Relaxed surfaces of Zn2SiO5 (Imm2)

Miller indices refer to the conventional cell with roughly a = 7.8 Å, b = 11.3 Å, c = 5.2 Å. A slab's termination, or an adsorbate's site, needn't be the most stable one. Unless it was free, the lattice is the bulk crystal's, which may come from another functional.

A (101) slab (30 O, 6 Si and 12 Zn atoms), relaxed in r2SCAN with the first 16 atoms held:
48
Lattice="7.2221 0 0 -1.3469 7.0954 0 0 0 25.0155" pbc="T T F"
O 5.652 0.6 11.207
O -0.465 5.665 11.207
Zn 2.23 0.004 11.332
Zn -0.412 2.192 11.332
O 1.351 1.631 12.025
O 2.276 2.748 11.962
O 5.746 3.458 12.34
O 2.325 6.29 12.34
Si 6.14 5.016 12.559
Si 3.783 6.968 12.559
O 4.765 5.755 13.025
O 2.602 3.142 13.32
Zn 4.502 2.748 13.685
Zn 1.86 4.936 13.685
O 5.089 0.906 13.808
O -0.059 5.169 13.808
O 2.739 0.801 7.009
O 0.276 2.841 7.009
Zn 3.938 2.154 7.382
Zn 1.382 4.271 7.382
O 3.27 3.949 7.452
O 4.197 5.068 7.596
O 5.493 1.387 8.089
O 0.338 5.656 8.089
Si 2.082 0.134 8.293
Si -0.257 2.07 8.293
O 0.68 0.822 8.789
O 4.408 5.324 8.994
Zn 5.007 0.025 9.444
Zn -0.91 4.924 9.444
O 3.085 0.236 9.588
O -0.344 3.075 9.588
O 4.935 3.521 15.445
O 2.539 5.505 15.445
Zn 4.987 0.014 15.553
Zn -0.916 4.902 15.553
O 0.468 0.565 16.145
O 5.442 6.572 16.195
O 3.939 1.327 16.515
O 0.569 4.118 16.515
Si 4.355 2.878 16.845
Si 2.015 4.815 16.845
O 2.962 3.577 17.297
Zn 2.631 0.434 17.557
O 0.791 0.956 17.556
Zn -0.065 2.665 17.557
O 5.423 2.974 18.02
O 1.91 5.882 18.02

A (110) slab (40 O, 8 Si and 16 Zn atoms), relaxed in r2SCAN:
64
Lattice="5.0783 0 0 0 13.5221 0 0 0 26.5873" pbc="T T F"
O 2.56 4.684 7.078
O 0.611 1.461 7.706
O 3.288 8.136 7.71
Zn 2.346 1.98 7.993
Zn 4.88 9.038 7.979
O 0.41 10.728 8
O 2.729 3.927 8.122
O 0.955 7.826 9.104
Si 2.579 7.94 9.126
O 3.486 1.073 9.192
Si 0.037 1.165 9.178
Zn 0.025 11.555 9.612
Zn 2.472 4.906 9.923
O 3.185 6.642 9.936
O 0.671 13.388 9.911
O 0.548 2.422 10.119
O 3.087 9.178 10.088
O 3.264 11.761 10.331
O 0.593 5.013 10.355
Zn 5.046 6.869 10.48
Zn 2.505 13.502 10.559
Si 0 3.654 11.019
Si 2.6 10.434 10.991
O 3.455 3.692 11.08
O 0.987 10.555 11.081
O 0.198 7.664 12.304
O 2.711 0.846 12.351
Zn 2.478 2.79 12.541
O 0.629 3.446 12.5
Zn 0.017 9.652 12.51
O 3.223 10.197 12.475
O 4.423 7 13.249
O 1.884 0.177 13.339
Zn 5.017 4.387 14.046
O 3.168 3.731 14.088
O 0.684 10.502 14.113
Zn 2.556 11.047 14.077
O 0.172 6.331 14.236
O 2.737 13.036 14.284
O 0.916 3.485 15.507
O 3.526 10.144 15.506
Si 2.539 3.523 15.568
Si 0.061 10.265 15.596
Zn 5.044 7.197 16.028
Zn 2.507 0.308 16.108
O 3.132 2.164 16.232
O 0.725 8.938 16.256
O 3.087 4.755 16.468
O 0.548 11.521 16.499
O 0.645 0.535 16.651
Zn 5.011 2.271 16.664
O 3.21 7.311 16.677
Zn 2.564 9.144 16.975
Si 2.576 6.012 17.41
O 0.947 6.104 17.396
Si 0.04 12.759 17.461
O 3.494 12.873 17.483
O 0.19 3.25 18.465
Zn 4.885 5.197 18.594
O 2.95 9.971 18.587
Zn 2.341 11.661 18.608
O 3.151 5.716 18.881
O 0.748 12.563 18.878
O 0.021 2.493 19.509

A (010) slab (20 O, 4 Si and 8 Zn atoms), relaxed in r2SCAN:
32
Lattice="5.0783 0 0 0 7.686 0 0 0 23.9443" pbc="T T F"
O 3.169 1.372 6.947
O 3.169 6.314 6.947
Si 2.572 0 7.532
O 0.928 0 7.574
Zn 4.841 1.56 7.717
Zn 4.841 6.126 7.717
O 3.152 0 9.128
O 0.284 2.676 9.221
O 0.284 5.01 9.221
O 4.503 3.843 9.308
Si 2.656 0 10.666
O 1.035 0 10.792
Zn 0.077 1.708 10.951
Zn 0.077 5.978 10.951
O 3.281 1.328 11.373
O 3.281 6.358 11.373
O 0.741 2.515 12.572
O 0.741 5.171 12.572
Zn 2.617 2.135 12.994
Zn 2.617 5.551 12.994
O 3.574 3.843 13.152
Si 0.117 3.843 13.278
O 1.964 0 14.636
O 2.823 1.167 14.724
O 2.823 6.519 14.724
O 0.612 3.843 14.817
Zn 2.301 2.283 16.228
Zn 2.301 5.403 16.228
Si 0.033 3.843 16.412
O 3.467 3.843 16.371
O 0.63 2.471 16.998
O 0.63 5.215 16.998

A (211) slab (40 O, 8 Si and 16 Zn atoms), relaxed in r2SCAN with the first 27 atoms held:
64
Lattice="7.2221 0 0 -0.4386 10.1758 0 0 0 26.1416" pbc="T T F"
O 2.163 8.539 10.795
Si 5.702 6.518 10.884
Zn 4.063 9.049 10.963
O 1.887 5.268 11.215
Zn 5.025 2.124 11.546
O 4.327 6.04 11.615
Si 3.344 4.743 11.697
O 6.788 2.922 11.943
Zn 1.422 7.06 11.874
O 6.725 6.899 12.083
O 0.49 1.88 12.351
O 4.533 9.09 12.879
O 3.961 1.393 12.99
O 3.304 4.324 13.263
Zn 5.881 7.837 13.59
O 0.816 2.088 13.75
O 2.081 7.244 13.724
Si 4.355 0.067 13.838
Zn 2.717 2.598 13.918
O 0.101 8.993 14.17
Zn 3.24 5.848 14.5
O 2.541 9.765 14.569
Si 1.559 8.468 14.651
Zn 0.075 0.609 14.829
O 5.002 6.646 14.897
O 5.378 0.448 15.038
O 5.927 5.605 15.305
O 0.849 1.607 7.016
O -0.143 4.19 7.18
Zn 2.096 0.629 7.941
Si 0.252 2.799 7.89
O 5.17 9.946 7.886
Zn 5.63 4.836 8.091
O 3.849 4.986 8.145
O 3.653 1.576 8.318
Si 5.121 1.022 8.741
O 6.081 2.343 8.686
Zn 6.343 8.889 8.818
Zn 3.161 3.438 8.891
O 1.003 9.216 8.858
O 1.272 3.1 9.161
O 1.902 8.223 9.403
O 6.349 5.388 9.93
O 5.33 7.857 10.048
O 5.087 0.604 10.339
Zn 0.453 4.106 10.581
O 3.845 3.491 10.817
O 3.371 2.743 15.85
O 2.245 5.118 16.036
O 1.104 1.032 16.301
O 1.435 8.098 16.269
Zn 4.681 1.46 16.539
Zn 0.885 6.299 16.521
O 6.277 5.786 16.737
Si 2.731 3.808 16.931
O 6.214 2.317 17.439
Zn 5.596 4.115 17.516
Zn 1.345 9.715 17.485
Si 0.565 1.823 17.631
O 3.338 10.142 17.552
O 1.375 3.261 17.677
O 4.171 9.171 17.823
O 3.833 4.215 18.007
O 0.896 0.713 18.743
